Relaxed structures from a DFT study of Ge on W's site in free-standing monolayer 2H-WSe2

They can include metastable forms and reference structures, such as a clean host or a free molecule. Learned potentials proposed many of the starting structures, and made any amorphous part.

A slab (GeSe72W35), relaxed in HSE06:
108
Lattice="19.7233 0 0 -9.8616 17.0809 0 0 0 19" pbc="T T F"
Se 3.338 1.93 7.744
Se -0.052 2.197 7.679
Se -8.079 15.967 7.656
Se 6.606 1.899 7.839
Se 1.666 4.847 7.801
Se 4.95 4.776 7.837
Se -1.676 4.872 7.809
Se -6.524 13.206 7.802
Se -4.88 16.115 7.791
Se 9.882 1.894 7.877
Se 13.172 1.883 7.915
Se 8.233 4.745 7.866
Se 11.517 4.731 7.894
Se 14.796 4.719 7.902
Se -3.298 7.615 7.879
Se 0.005 7.645 7.859
Se 3.3 7.63 7.858
Se 6.58 7.598 7.877
Se 9.862 7.58 7.883
Se 13.151 7.575 7.881
Se -4.916 10.418 7.862
Se 4.926 10.442 7.894
Se 8.198 10.423 7.899
Se 11.505 10.409 7.874
Se -1.635 10.451 7.867
Se 1.649 10.46 7.881
Se 9.802 13.241 7.883
Se -3.264 13.273 7.854
Se 0.012 13.289 7.878
Se 3.291 13.285 7.922
Se 6.534 13.268 7.927
Se -1.625 16.128 7.858
Se 1.653 16.128 7.906
Se 4.939 16.102 7.932
Se 16.476 1.815 8.002
Se 8.287 16.121 8.164
Ge 0.44 0.297 9.102
W 3.328 0.027 9.393
W 1.716 2.924 9.404
W 9.85 0.001 9.542
W 8.226 2.845 9.523
W 4.935 2.854 9.469
W -1.642 3.05 9.509
W -3.285 5.72 9.543
W -0.007 5.736 9.499
W 3.296 5.726 9.501
W 6.581 5.691 9.523
W 9.864 5.685 9.543
W 4.931 8.539 9.544
W 8.218 8.524 9.549
W 11.51 8.521 9.542
W 14.788 8.544 9.541
W -1.643 8.564 9.533
W 1.653 8.558 9.531
W -6.551 11.365 9.519
W -3.284 11.382 9.526
W -0.004 11.395 9.543
W 9.865 11.358 9.541
W 11.552 14.127 9.453
W -4.934 14.226 9.481
W -1.641 14.237 9.526
W -3.29 17.071 9.497
W 11.511 2.834 9.558
W 14.797 2.84 9.587
W 13.159 5.688 9.554
W 3.282 11.376 9.565
W 6.549 11.366 9.576
W 8.175 14.118 9.617
W 1.629 14.228 9.565
W 4.909 14.225 9.613
W 3.282 17.07 9.585
W 6.474 16.961 9.715
Se -8.377 16.102 10.935
Se -0.033 1.958 10.996
Se 3.272 1.886 11.093
Se 1.654 4.747 11.138
Se -4.985 16.143 11.126
Se 6.553 1.895 11.154
Se 9.846 1.896 11.205
Se 13.145 1.898 11.238
Se 16.505 1.916 11.22
Se 4.924 4.731 11.158
Se 8.211 4.734 11.193
Se 11.505 4.741 11.21
Se -1.629 4.849 11.223
Se 14.804 4.756 11.223
Se -3.287 7.618 11.201
Se 0.01 7.612 11.184
Se 3.286 7.587 11.194
Se 6.573 7.572 11.202
Se 9.866 7.578 11.208
Se 13.153 7.589 11.21
Se -4.923 10.441 11.197
Se 1.629 10.434 11.212
Se 4.916 10.41 11.23
Se 8.225 10.414 11.216
Se 11.524 10.422 11.194
Se -1.649 10.45 11.202
Se -6.552 13.272 11.165
Se -3.304 13.297 11.169
Se -0.025 13.286 11.212
Se 3.25 13.258 11.242
Se 9.905 13.251 11.192
Se -1.674 16.135 11.187
Se 1.605 16.13 11.223
Se 6.535 13.226 11.286
Se 8.07 16.03 11.344
Se 4.812 16.083 11.329

A slab (GeSe72W35), relaxed in HSE06:
108
Lattice="19.7233 0 0 -9.8616 17.0809 0 0 0 19" pbc="T T F"
Se 0.001 2.086 7.657
Se -1.668 4.843 7.72
Se 1.669 4.843 7.72
Se 3.305 1.858 7.817
Se 6.587 1.886 7.817
Se 9.862 1.895 7.815
Se 13.137 1.885 7.817
Se 16.419 1.858 7.818
Se 8.223 4.746 7.818
Se 11.501 4.746 7.818
Se 4.944 4.751 7.8
Se 14.781 4.751 7.8
Se -3.303 7.622 7.804
Se 0 7.638 7.788
Se 3.304 7.622 7.804
Se 6.585 7.602 7.825
Se 9.862 7.599 7.835
Se 13.139 7.602 7.825
Se -4.941 10.449 7.84
Se 4.941 10.449 7.839
Se -1.647 10.456 7.818
Se 1.648 10.456 7.818
Se 0 13.284 7.827
Se -4.887 16.093 7.83
Se -1.634 16.122 7.828
Se 1.635 16.122 7.828
Se 4.888 16.093 7.831
Se 8.226 10.449 7.87
Se 11.498 10.449 7.87
Se -6.591 13.293 7.889
Se -3.292 13.279 7.852
Se 3.293 13.279 7.852
Se 6.592 13.293 7.888
Se 9.862 13.292 7.926
Se -8.204 16.186 8.029
Se 8.2 16.183 8.027
W 1.655 2.964 9.35
W -1.654 2.964 9.35
W -3.286 5.714 9.45
W 0.001 5.717 9.414
W 3.288 5.714 9.45
W 9.862 0.002 9.485
W 8.223 2.844 9.478
W 11.502 2.844 9.479
W 4.942 2.854 9.462
W 14.783 2.854 9.463
W 6.575 5.696 9.475
W 9.862 5.693 9.484
W 13.15 5.696 9.475
W 4.935 8.542 9.487
W 8.218 8.532 9.505
W 11.506 8.532 9.505
W 14.789 8.542 9.487
W -1.647 8.553 9.466
W 1.648 8.553 9.466
W -6.561 11.377 9.529
W -3.283 11.377 9.5
W 0 11.387 9.486
W 3.284 11.377 9.5
W 6.562 11.376 9.529
W -4.914 14.228 9.534
W -1.633 14.228 9.497
W 1.634 14.228 9.498
W 4.915 14.228 9.535
W -6.429 17.041 9.547
W 6.43 17.042 9.548
W -3.266 17.069 9.494
W 3.267 17.069 9.495
W 9.862 11.371 9.556
W 8.2 14.152 9.616
W 11.525 14.152 9.616
Ge 9.861 16.498 9.844
Se 0 1.794 10.825
Se 3.245 1.944 11.083
Se 6.574 1.909 11.139
Se 9.862 1.902 11.145
Se 13.15 1.909 11.14
Se 16.479 1.944 11.084
Se 4.922 4.749 11.123
Se 8.215 4.742 11.139
Se 11.509 4.742 11.139
Se 14.803 4.75 11.123
Se -1.622 4.762 11.094
Se 1.623 4.761 11.094
Se -3.279 7.588 11.131
Se 0 7.586 11.109
Se 3.28 7.588 11.131
Se -1.634 10.425 11.149
Se 1.635 10.425 11.149
Se 6.567 7.577 11.152
Se 9.862 7.575 11.161
Se 13.157 7.577 11.152
Se -4.912 10.415 11.17
Se 4.913 10.415 11.17
Se 8.203 10.405 11.19
Se 11.521 10.406 11.19
Se -6.52 13.232 11.23
Se 6.522 13.232 11.229
Se -3.258 13.264 11.17
Se 0 13.274 11.16
Se 3.259 13.264 11.17
Se -4.829 16.112 11.221
Se -1.621 16.131 11.155
Se 1.622 16.131 11.155
Se 4.83 16.112 11.221
Se 9.862 13.224 11.273
Se -7.992 16.063 11.342
Se 7.991 16.062 11.343

A slab (GeSe72W35, charge -1, net moment 1 μB), relaxed in r2SCAN+rVV10:
108
Lattice="19.7951 0 0 -9.8975 17.143 0 0 0 19" pbc="T T F"
Se 3.315 1.915 7.838
Se 6.61 1.903 7.842
Se 9.901 1.905 7.836
Se 13.199 1.901 7.84
Se -1.657 4.846 7.8
Se 1.662 4.821 7.82
Se 4.954 4.771 7.842
Se 8.252 4.762 7.837
Se 11.551 4.76 7.839
Se 14.851 4.764 7.839
Se -3.301 7.639 7.834
Se 0.004 7.646 7.839
Se 3.303 7.635 7.83
Se 6.601 7.618 7.836
Se 9.9 7.617 7.838
Se 13.199 7.617 7.836
Se -4.934 10.467 7.832
Se -1.645 10.482 7.83
Se 1.643 10.479 7.831
Se 4.934 10.461 7.83
Se 8.244 10.471 7.84
Se 11.555 10.47 7.839
Se -6.547 13.292 7.811
Se -3.282 13.326 7.84
Se -0.003 13.328 7.831
Se 3.275 13.317 7.839
Se 6.539 13.286 7.809
Se -4.902 16.174 7.82
Se -1.638 16.185 7.831
Se 1.63 16.184 7.834
Se 4.873 16.154 7.798
Se 16.522 1.891 7.871
Se -0.001 2.013 7.89
Se 9.897 13.332 7.853
Se -8.187 16.148 7.898
Se 8.153 16.131 7.893
Ge 0.011 0.013 9.499
W 3.403 0.01 9.501
W 9.893 -0.002 9.502
W 4.957 2.861 9.502
W 8.257 2.859 9.502
W 11.549 2.853 9.501
W 14.849 2.858 9.501
W -1.661 3.015 9.5
W 1.722 2.955 9.501
W -3.294 5.745 9.501
W -0.005 5.745 9.501
W 3.299 5.75 9.502
W 6.605 5.718 9.502
W 9.901 5.713 9.502
W 13.202 5.716 9.501
W -4.947 8.574 9.502
W -1.651 8.59 9.502
W 1.657 8.587 9.502
W 4.946 8.57 9.501
W 8.248 8.567 9.501
W 11.552 8.566 9.501
W -6.569 11.414 9.501
W -3.288 11.419 9.502
W -0.002 11.43 9.502
W 3.288 11.414 9.501
W 6.566 11.411 9.5
W 9.901 11.423 9.5
W -8.164 14.197 9.5
W 8.161 14.172 9.499
W -4.931 14.272 9.501
W -1.636 14.284 9.502
W 1.631 14.279 9.501
W 4.92 14.272 9.5
W -3.274 17.125 9.502
W 3.277 17.123 9.501
W 6.45 17.079 9.5
Se 16.522 1.89 11.13
Se -0.002 2.012 11.11
Se 9.897 13.333 11.146
Se -8.188 16.148 11.102
Se 8.153 16.13 11.105
Se 3.315 1.914 11.165
Se 6.609 1.903 11.162
Se 9.901 1.905 11.167
Se 13.2 1.9 11.162
Se -1.657 4.846 11.202
Se 1.661 4.82 11.183
Se 4.954 4.771 11.162
Se 8.252 4.762 11.167
Se 11.552 4.76 11.164
Se 14.851 4.764 11.163
Se -3.301 7.639 11.169
Se 0.004 7.645 11.165
Se 3.303 7.635 11.174
Se 6.601 7.619 11.167
Se 9.9 7.618 11.165
Se 13.199 7.617 11.167
Se -4.935 10.467 11.171
Se -1.645 10.482 11.173
Se 1.643 10.479 11.172
Se 4.934 10.462 11.171
Se 8.244 10.472 11.16
Se 11.554 10.471 11.162
Se -6.548 13.292 11.191
Se -3.283 13.326 11.164
Se -0.003 13.328 11.173
Se 3.276 13.318 11.163
Se 6.54 13.287 11.191
Se -4.902 16.174 11.183
Se -1.638 16.185 11.173
Se 1.631 16.184 11.168
Se 4.874 16.154 11.202

A slab (GeSe72W35, charge -1, net moment 1 μB), relaxed in r2SCAN+rVV10:
108
Lattice="19.7951 0 0 -9.8975 17.143 0 0 0 19" pbc="T T F"
Se -8.094 16.098 7.668
Se -4.852 16.156 7.734
Se 3.257 1.929 7.827
Se 6.602 1.906 7.813
Se 9.909 1.904 7.835
Se 1.64 4.844 7.825
Se 4.941 4.773 7.825
Se 8.248 4.76 7.831
Se 11.554 4.755 7.843
Se -3.297 7.616 7.843
Se 3.297 7.641 7.834
Se 6.595 7.617 7.829
Se 9.895 7.611 7.83
Se 13.2 7.606 7.836
Se -4.932 10.453 7.813
Se -1.638 10.473 7.827
Se 1.649 10.483 7.834
Se 4.935 10.472 7.834
Se 8.232 10.466 7.838
Se 11.545 10.46 7.821
Se -6.55 13.277 7.753
Se -3.264 13.311 7.801
Se 0.016 13.332 7.826
Se 9.86 13.314 7.833
Se -1.618 16.188 7.818
Se 1.667 16.192 7.846
Se 13.214 1.903 7.873
Se 16.513 1.895 7.923
Se -1.654 4.77 7.881
Se 14.854 4.751 7.871
Se -0.008 7.635 7.852
Se 3.301 13.339 7.858
Se 6.557 13.31 7.85
Se 4.974 16.193 7.885
Se 0.045 1.959 8
Se 8.325 16.132 8.036
W -8.195 14.2 9.402
W -4.926 14.275 9.434
W -6.509 17.068 9.356
W 9.904 -0.001 9.499
W 4.948 2.855 9.472
W 8.246 2.85 9.489
W 11.542 2.856 9.514
W 1.678 3.03 9.542
W -3.302 5.742 9.532
W 3.297 5.748 9.502
W 6.593 5.713 9.492
W 9.897 5.71 9.498
W 13.194 5.714 9.514
W 0.003 5.75 9.536
W -4.947 8.572 9.498
W -1.657 8.588 9.508
W 1.65 8.591 9.506
W 4.948 8.574 9.498
W 8.244 8.56 9.496
W 11.548 8.562 9.491
W -6.572 11.413 9.469
W -3.292 11.419 9.481
W 0.001 11.434 9.498
W 3.291 11.421 9.509
W 6.566 11.408 9.511
W 9.897 11.414 9.49
W -1.637 14.281 9.481
W 1.641 14.286 9.51
W 4.939 14.274 9.543
W -3.285 17.129 9.468
W 3.295 17.132 9.533
W 16.432 0.007 9.611
W 14.845 2.862 9.556
W 18.092 2.941 9.606
W 8.179 14.169 9.562
Ge 19.319 0.31 9.811
Se -8.36 16.222 10.835
Se 3.289 1.838 11.082
Se 6.587 1.893 11.139
Se 11.561 10.472 11.143
Se -6.572 13.331 11.114
Se -3.303 13.334 11.129
Se 9.952 13.317 11.138
Se -4.954 16.164 11.116
Se -1.655 16.185 11.148
Se 9.884 1.902 11.166
Se 13.174 1.905 11.194
Se 4.948 4.75 11.151
Se -1.667 4.848 11.233
Se 8.241 4.755 11.154
Se 11.537 4.764 11.173
Se 14.833 4.785 11.197
Se 1.679 4.876 11.228
Se 3.307 7.643 11.168
Se 6.598 7.611 11.161
Se 9.897 7.616 11.159
Se 13.192 7.627 11.165
Se -3.309 7.651 11.182
Se -0.004 7.664 11.181
Se -4.944 10.482 11.153
Se -1.654 10.494 11.164
Se 1.64 10.486 11.174
Se 4.932 10.457 11.176
Se 8.249 10.462 11.16
Se -0.012 13.334 11.166
Se 3.273 13.32 11.182
Se 6.538 13.256 11.227
Se 1.631 16.186 11.181
Se 4.894 16.17 11.236
Se 16.464 1.925 11.265
Se 0.051 2.159 11.332
Se 8.107 16.032 11.332

A slab (GeSe72W35, charge -1, net moment 1 μB), relaxed in HSE06:
108
Lattice="19.7233 0 0 -9.8616 17.0809 0 0 0 19" pbc="T T F"
Se 3.305 1.909 7.844
Se 6.587 1.896 7.843
Se 9.866 1.898 7.837
Se 13.152 1.893 7.841
Se 8.223 4.745 7.838
Se 11.51 4.742 7.841
Se 14.798 4.745 7.84
Se -1.649 4.829 7.8
Se 1.658 4.81 7.82
Se 4.936 4.756 7.843
Se -3.29 7.611 7.837
Se 0.003 7.619 7.84
Se 3.291 7.612 7.831
Se 6.577 7.591 7.838
Se 9.864 7.588 7.838
Se 13.151 7.589 7.837
Se -4.92 10.432 7.832
Se -1.642 10.445 7.832
Se 1.636 10.443 7.833
Se 4.915 10.425 7.831
Se 8.211 10.429 7.843
Se 11.513 10.429 7.843
Se 6.523 13.239 7.82
Se -6.537 13.251 7.818
Se -3.277 13.28 7.842
Se -0.004 13.28 7.832
Se 3.265 13.269 7.84
Se 9.861 13.267 7.846
Se -4.884 16.117 7.819
Se -1.632 16.126 7.832
Se 1.625 16.125 7.837
Se 4.856 16.094 7.8
Se 16.465 1.881 7.876
Se 0.008 2.011 7.896
Se -8.17 16.104 7.908
Se 8.125 16.068 7.898
Ge -0.001 0 9.5
W 3.393 0.006 9.5
W 9.858 -0.001 9.499
W 8.229 2.848 9.499
W 11.508 2.841 9.499
W 14.793 2.847 9.5
W 4.942 2.853 9.499
W -1.654 3.01 9.5
W 1.718 2.955 9.5
W -3.282 5.721 9.499
W -0.005 5.726 9.5
W 3.289 5.734 9.499
W 6.582 5.697 9.499
W 9.865 5.692 9.499
W 13.156 5.694 9.499
W -4.932 8.545 9.499
W 4.929 8.542 9.5
W 8.219 8.533 9.5
W 11.51 8.531 9.499
W -1.645 8.56 9.499
W 1.651 8.557 9.499
W -6.547 11.375 9.499
W -3.28 11.379 9.499
W -0.004 11.39 9.499
W 3.276 11.373 9.5
W 6.54 11.366 9.5
W 9.862 11.376 9.5
W -8.165 14.141 9.5
W 8.157 14.115 9.5
W -4.919 14.227 9.499
W -1.632 14.232 9.499
W 1.626 14.226 9.499
W 4.901 14.222 9.5
W 6.427 17.01 9.5
W -3.263 17.063 9.499
W 3.267 17.062 9.5
Se 16.465 1.882 11.124
Se 0.008 2.011 11.104
Se -8.169 16.104 11.092
Se 8.125 16.068 11.103
Se 3.305 1.909 11.156
Se 6.587 1.896 11.156
Se 9.866 1.897 11.162
Se 13.152 1.893 11.159
Se 8.223 4.744 11.161
Se 11.51 4.742 11.157
Se 14.798 4.745 11.159
Se -1.649 4.829 11.199
Se 1.658 4.811 11.179
Se 4.936 4.756 11.156
Se -3.29 7.612 11.162
Se 0.003 7.619 11.159
Se 3.291 7.612 11.168
Se 6.577 7.59 11.161
Se 9.865 7.588 11.161
Se 13.151 7.589 11.162
Se -4.92 10.432 11.166
Se -1.642 10.445 11.167
Se 1.636 10.443 11.165
Se 4.915 10.425 11.168
Se 8.211 10.429 11.157
Se 11.513 10.429 11.156
Se 6.523 13.239 11.18
Se -6.537 13.251 11.181
Se -3.277 13.279 11.156
Se -0.005 13.28 11.167
Se 3.265 13.269 11.159
Se 9.861 13.266 11.154
Se -4.884 16.117 11.18
Se -1.632 16.126 11.166
Se 1.625 16.125 11.162
Se 4.855 16.094 11.2

A slab (GeSe72W35, charge -1, net moment 1 μB), relaxed in HSE06:
108
Lattice="19.7233 0 0 -9.8616 17.0809 0 0 0 19" pbc="T T F"
Se -8.074 16.041 7.682
Se -4.835 16.096 7.73
Se 3.244 1.922 7.825
Se 6.579 1.898 7.807
Se 9.874 1.897 7.83
Se 8.218 4.742 7.825
Se 11.512 4.737 7.839
Se 1.633 4.825 7.82
Se 4.922 4.756 7.82
Se -3.285 7.589 7.838
Se -0.007 7.606 7.848
Se 3.286 7.613 7.829
Se 6.571 7.59 7.824
Se 9.859 7.582 7.825
Se 13.152 7.577 7.831
Se -4.914 10.414 7.806
Se -1.63 10.434 7.821
Se 1.646 10.446 7.83
Se 4.919 10.437 7.83
Se 8.201 10.427 7.835
Se 11.504 10.419 7.816
Se -6.53 13.229 7.753
Se -3.252 13.262 7.795
Se 0.019 13.284 7.822
Se 9.821 13.258 7.828
Se -1.611 16.128 7.812
Se 1.663 16.133 7.843
Se 13.165 1.895 7.871
Se 16.447 1.89 7.921
Se 14.8 4.735 7.868
Se -1.65 4.754 7.878
Se 3.294 13.292 7.857
Se 6.541 13.267 7.852
Se 4.957 16.136 7.883
Se 0.035 1.954 7.999
Se 8.304 16.087 8.045
W 11.545 14.141 9.399
W -4.907 14.223 9.427
W -6.483 17.005 9.352
W 9.868 -0.001 9.491
W 4.932 2.845 9.463
W 8.216 2.839 9.479
W 11.499 2.845 9.507
W 1.672 3.02 9.536
W -3.291 5.722 9.525
W 0.002 5.729 9.529
W 3.285 5.726 9.493
W 6.569 5.692 9.482
W 9.86 5.688 9.489
W 13.145 5.693 9.506
W -4.929 8.541 9.489
W 4.931 8.544 9.49
W 8.214 8.527 9.488
W 11.505 8.529 9.482
W -1.65 8.557 9.5
W 1.644 8.559 9.498
W -6.547 11.368 9.46
W -3.28 11.377 9.471
W 0.002 11.392 9.489
W 3.281 11.38 9.502
W 6.544 11.367 9.505
W 9.863 11.368 9.483
W -1.631 14.228 9.472
W 1.637 14.234 9.503
W 4.925 14.227 9.538
W -3.273 17.066 9.458
W 3.284 17.069 9.527
W 16.369 0.011 9.605
W 14.787 2.854 9.55
W 18.018 2.933 9.599
W 8.164 14.116 9.559
Ge 19.28 0.298 9.804
Se -8.324 16.157 10.837
Se 3.28 1.831 11.071
Se 6.564 1.884 11.127
Se 4.93 4.732 11.138
Se 8.21 4.737 11.141
Se 6.574 7.582 11.149
Se 9.861 7.586 11.147
Se -4.924 10.444 11.141
Se 8.219 10.421 11.149
Se 11.522 10.43 11.131
Se -6.548 13.279 11.101
Se -3.29 13.285 11.117
Se 9.918 13.257 11.135
Se -4.933 16.104 11.105
Se -1.649 16.125 11.135
Se 9.846 1.895 11.154
Se 13.124 1.898 11.185
Se 11.494 4.747 11.162
Se -1.663 4.833 11.223
Se 14.778 4.771 11.187
Se 1.673 4.858 11.218
Se -3.297 7.625 11.17
Se -0.004 7.636 11.17
Se 3.296 7.615 11.156
Se 13.144 7.6 11.153
Se 1.635 10.448 11.162
Se 4.916 10.419 11.166
Se -1.647 10.457 11.151
Se 6.521 13.211 11.217
Se -0.011 13.286 11.153
Se 3.264 13.272 11.171
Se 1.624 16.127 11.17
Se 4.877 16.113 11.229
Se 16.4 1.921 11.255
Se 0.045 2.153 11.318
Se 8.084 15.982 11.318

A slab (GeSe72W35, charge -2), relaxed in r2SCAN+rVV10:
108
Lattice="19.7951 0 0 -9.8975 17.143 0 0 0 19" pbc="T T F"
Se 3.3 1.906 7.848
Se 6.603 1.901 7.84
Se 9.898 1.905 7.836
Se 13.191 1.901 7.841
Se -1.659 4.828 7.811
Se 1.657 4.827 7.81
Se 4.947 4.77 7.839
Se 8.247 4.763 7.837
Se 11.547 4.763 7.838
Se 14.847 4.769 7.841
Se -3.3 7.638 7.83
Se 0 7.643 7.838
Se 3.299 7.638 7.83
Se 6.597 7.621 7.836
Se 9.897 7.622 7.837
Se 13.197 7.621 7.837
Se -4.934 10.468 7.83
Se -1.644 10.481 7.83
Se 1.643 10.481 7.83
Se 4.933 10.468 7.83
Se 8.241 10.476 7.841
Se 11.553 10.476 7.841
Se -6.546 13.295 7.811
Se -3.279 13.323 7.838
Se 0 13.327 7.83
Se 3.279 13.323 7.839
Se 6.546 13.296 7.811
Se -4.889 16.167 7.81
Se -1.634 16.183 7.83
Se 1.633 16.183 7.831
Se 4.888 16.167 7.812
Se 16.494 1.906 7.851
Se -0.002 1.998 7.899
Se 9.897 13.335 7.85
Se -8.168 16.145 7.898
Se 8.167 16.147 7.9
Ge 0.004 0.002 9.499
W 4.949 2.859 9.498
W 8.251 2.858 9.499
W 11.543 2.858 9.5
W 14.845 2.859 9.501
W -1.701 2.977 9.5
W 1.7 2.975 9.499
W -0.001 5.743 9.5
W 6.599 5.719 9.499
W 9.897 5.716 9.5
W 13.195 5.719 9.5
W -3.293 5.751 9.5
W 3.292 5.751 9.499
W -4.944 8.576 9.5
W -1.654 8.589 9.5
W 1.653 8.589 9.5
W 4.943 8.576 9.5
W 8.245 8.571 9.5
W 11.55 8.57 9.5
W -6.564 11.418 9.5
W -3.286 11.418 9.5
W 0 11.43 9.5
W 3.286 11.418 9.5
W 6.563 11.418 9.5
W 9.897 11.43 9.5
W -8.17 14.185 9.499
W 8.17 14.185 9.5
W -4.925 14.273 9.5
W -1.633 14.282 9.5
W 1.633 14.282 9.501
W 4.924 14.273 9.501
W -6.472 17.13 9.499
W -3.272 17.121 9.499
W -0.001 17.139 9.5
W 3.271 17.121 9.501
W 6.47 17.129 9.5
Se 3.3 1.906 11.149
Se -0.001 1.998 11.099
Se 9.897 13.335 11.149
Se -8.168 16.146 11.1
Se 8.169 16.147 11.099
Se 6.603 1.902 11.158
Se 9.897 1.905 11.163
Se 13.191 1.902 11.16
Se 16.495 1.906 11.15
Se -1.658 4.828 11.189
Se 1.658 4.826 11.188
Se 4.947 4.769 11.158
Se 8.247 4.763 11.162
Se 11.547 4.763 11.163
Se 14.847 4.77 11.16
Se -3.3 7.638 11.17
Se 0 7.643 11.162
Se 3.3 7.638 11.169
Se 6.597 7.621 11.163
Se 9.897 7.621 11.162
Se 13.197 7.621 11.164
Se -4.934 10.468 11.17
Se -1.644 10.481 11.171
Se 1.643 10.481 11.171
Se 4.933 10.468 11.17
Se 8.241 10.476 11.159
Se 11.553 10.476 11.159
Se -6.546 13.295 11.189
Se -3.279 13.323 11.162
Se -0.001 13.328 11.171
Se 3.279 13.323 11.162
Se 6.546 13.296 11.189
Se -4.89 16.168 11.188
Se -1.634 16.184 11.17
Se 1.633 16.184 11.17
Se 4.888 16.167 11.19

A slab (GeSe72W35, charge -2), relaxed in r2SCAN+rVV10:
108
Lattice="19.7951 0 0 -9.8975 17.143 0 0 0 19" pbc="T T F"
Se -8.106 16.108 7.685
Se 3.285 1.939 7.843
Se 6.606 1.909 7.835
Se 4.945 4.776 7.85
Se 8.251 4.763 7.846
Se 3.296 7.639 7.846
Se 6.596 7.62 7.847
Se 9.898 7.615 7.846
Se -4.933 10.456 7.828
Se -1.641 10.47 7.839
Se 1.644 10.479 7.847
Se 4.93 10.468 7.845
Se 8.233 10.472 7.849
Se 11.547 10.467 7.835
Se -6.548 13.283 7.769
Se -3.269 13.316 7.817
Se 0.009 13.328 7.839
Se 9.861 13.328 7.842
Se -4.88 16.172 7.769
Se -1.624 16.186 7.828
Se 9.91 1.904 7.85
Se 13.214 1.9 7.883
Se 16.521 1.89 7.932
Se 14.859 4.748 7.883
Se -1.644 4.769 7.883
Se 1.648 4.827 7.852
Se 11.557 4.756 7.859
Se -3.294 7.614 7.857
Se -0.003 7.628 7.867
Se 13.203 7.608 7.85
Se 3.289 13.331 7.866
Se 6.541 13.301 7.852
Se 1.657 16.188 7.857
Se 4.945 16.182 7.882
Se 0.067 1.938 8.012
Se 8.253 16.116 8.012
W -8.191 14.224 9.404
W -6.516 17.124 9.405
W 4.951 2.857 9.499
W 8.253 2.856 9.505
W 11.547 2.854 9.526
W -3.292 5.734 9.542
W 0.003 5.743 9.548
W 6.6 5.717 9.509
W 9.899 5.713 9.513
W 13.199 5.715 9.526
W 3.296 5.758 9.52
W -4.944 8.572 9.512
W -1.653 8.586 9.521
W 1.652 8.588 9.52
W 4.944 8.574 9.513
W 8.246 8.568 9.509
W 11.551 8.567 9.505
W -6.571 11.419 9.485
W -3.29 11.421 9.494
W -0.003 11.43 9.51
W 3.285 11.418 9.52
W 6.559 11.409 9.52
W 9.898 11.426 9.499
W -4.929 14.274 9.452
W -1.638 14.282 9.494
W 1.635 14.281 9.52
W 4.925 14.269 9.548
W -3.277 17.123 9.485
W 0.001 17.138 9.512
W 3.285 17.127 9.542
W -1.681 2.943 9.605
W 14.849 2.855 9.563
W 1.716 2.995 9.561
W 8.161 14.159 9.56
W 6.507 17.127 9.605
Ge 19.319 0.275 9.76
Se -8.365 16.258 10.835
Se 3.321 1.857 11.138
Se -6.58 13.341 11.128
Se -3.303 13.335 11.144
Se 9.95 13.338 11.138
Se -4.946 16.171 11.128
Se 6.6 1.892 11.155
Se 9.889 1.901 11.177
Se 13.18 1.901 11.204
Se -1.659 4.835 11.245
Se 4.952 4.761 11.169
Se 8.247 4.758 11.171
Se 11.543 4.764 11.184
Se 14.841 4.778 11.204
Se 1.681 4.86 11.234
Se -3.304 7.644 11.191
Se 3.305 7.645 11.188
Se 6.6 7.618 11.174
Se 9.9 7.622 11.171
Se 13.195 7.628 11.177
Se -0.002 7.657 11.193
Se -4.943 10.484 11.166
Se -1.655 10.491 11.177
Se 1.637 10.484 11.186
Se 4.929 10.458 11.188
Se 8.25 10.473 11.168
Se 11.559 10.481 11.155
Se -0.016 13.331 11.177
Se 3.266 13.316 11.192
Se 6.529 13.256 11.234
Se -1.653 16.181 11.166
Se 1.625 16.182 11.191
Se 4.88 16.162 11.245
Se 16.482 1.912 11.255
Se 0.062 2.123 11.315
Se 8.089 16.028 11.315
